Relaxed surfaces of PtTe (R-3m)

Miller indices refer to the conventional cell with roughly a = 4.0 Å, c = 20.7 Å. A slab's termination, or an adsorbate's site, needn't be the most stable one. Unless it was free, the lattice is the bulk crystal's, which may come from another functional.

A (0001) slab (4 Pt and 4 Te atoms), relaxed in RPBE:
8
Lattice="3.979 0 0 -1.9895 3.4459 0 0 0 25.1887" pbc="T T F"
Te 0 0 6.991
Pt 0 2.297 8.259
Pt 1.989 1.149 9.79
Te 0 0 11.08
Te 0 2.297 14.108
Pt 1.989 1.149 15.399
Pt 0 0 16.929
Te 0 2.297 18.198

A (0001) slab with H added as an adsorbate (1 H, 12 Pt and 12 Te atoms), relaxed in RPBE with the first 12 atoms held:
25
Lattice="0 6.8918 0 -5.9684 3.4459 0 0 0 25.1887" pbc="T T F"
Te 0 0 5.741
Te -1.989 3.446 5.741
Te -3.979 6.892 5.741
Pt -3.979 2.297 7.009
Pt 0 2.297 7.009
Pt -1.989 5.743 7.009
Pt -1.989 1.149 8.54
Pt -3.979 4.595 8.54
Pt 0 4.595 8.54
Te 0 0 9.83
Te -1.989 3.446 9.83
Te -3.979 6.892 9.83
Te -4.019 9.203 13.023
Te -1.996 5.696 13.061
Te -5.919 5.78 13.089
Pt -2.033 8.047 14.268
Pt -3.959 4.566 14.392
Pt -5.961 8.068 14.399
H -1.202 1.268 15.745
Pt -1.951 3.422 15.926
Pt -3.948 6.883 15.891
Pt -5.957 3.463 15.98
Te -1.992 5.679 17.224
Te -3.969 9.182 17.206
Te -5.844 5.824 17.343

A (0001) slab with H added as an adsorbate (1 H, 12 Pt and 12 Te atoms), relaxed in RPBE with the first 12 atoms held:
25
Lattice="0 6.8918 0 -5.9684 3.4459 0 0 0 25.1887" pbc="T T F"
Te 0 0 5.741
Te -1.989 3.446 5.741
Te -3.979 6.892 5.741
Pt -3.979 2.297 7.009
Pt 0 2.297 7.009
Pt -1.989 5.743 7.009
Pt -1.989 1.149 8.54
Pt -3.979 4.595 8.54
Pt 0 4.595 8.54
Te 0 0 9.83
Te -1.989 3.446 9.83
Te -3.979 6.892 9.83
Te 0 2.297 13.15
Te -3.979 2.297 13.194
Te -1.989 5.743 13.194
Pt -1.985 1.151 14.453
Pt -3.983 4.597 14.453
Pt 0 4.589 14.453
Pt -2.057 3.485 15.997
Pt 0 6.813 15.997
Pt -3.911 6.931 15.997
Te 0 2.297 17.053
Te -3.979 2.297 17.342
Te -1.989 5.743 17.342
H 0 2.297 18.778

A (0001) slab with O2H added as an adsorbate (1 H, 2 O, 12 Pt and 12 Te atoms), relaxed in RPBE with the first 12 atoms held:
27
Lattice="0 6.8918 0 -5.9684 3.4459 0 0 0 25.1887" pbc="T T F"
Te 0 0 5.741
Te -1.989 3.446 5.741
Te -3.979 6.892 5.741
Pt -3.979 2.297 7.009
Pt 0 2.297 7.009
Pt -1.989 5.743 7.009
Pt -1.989 1.149 8.54
Pt -3.979 4.595 8.54
Pt 0 4.595 8.54
Te 0 0 9.83
Te -1.989 3.446 9.83
Te -3.979 6.892 9.83
Te -1.993 5.717 13.115
Te 0.001 2.27 13.198
Te -3.976 9.16 13.197
Pt -3.959 4.576 14.449
Pt -0.021 4.581 14.443
Pt -1.986 7.989 14.451
Pt -1.985 3.326 16.01
Pt -5.884 3.463 16.016
Pt -4.065 6.912 16.004
Te -2.003 5.724 16.959
Te -0.001 2.271 17.363
Te -3.973 9.161 17.359
O -2.273 5.846 19.072
O -1.197 5.162 19.783
H -0.661 5.924 20.083

A (0001) slab (12 Pt and 12 Te atoms), relaxed in RPBE with the first 12 atoms held:
24
Lattice="0 6.8918 0 -5.9684 3.4459 0 0 0 25.1887" pbc="T T F"
Te 0 0 5.741
Te -1.989 3.446 5.741
Te -3.979 6.892 5.741
Pt -3.979 2.297 7.009
Pt 0 2.297 7.009
Pt -1.989 5.743 7.009
Pt -1.989 1.149 8.54
Pt -3.979 4.595 8.54
Pt 0 4.595 8.54
Te 0 0 9.83
Te -1.989 3.446 9.83
Te -3.979 6.892 9.83
Te -3.976 2.3 12.976
Te -5.966 5.746 12.976
Te -1.987 5.746 12.977
Pt -1.987 1.152 14.257
Pt -3.977 4.597 14.257
Pt -5.965 8.043 14.257
Pt -5.966 3.448 15.794
Pt -1.987 3.449 15.794
Pt -3.976 6.894 15.794
Te -3.976 2.3 17.068
Te -5.966 5.746 17.068
Te -1.986 5.746 17.069
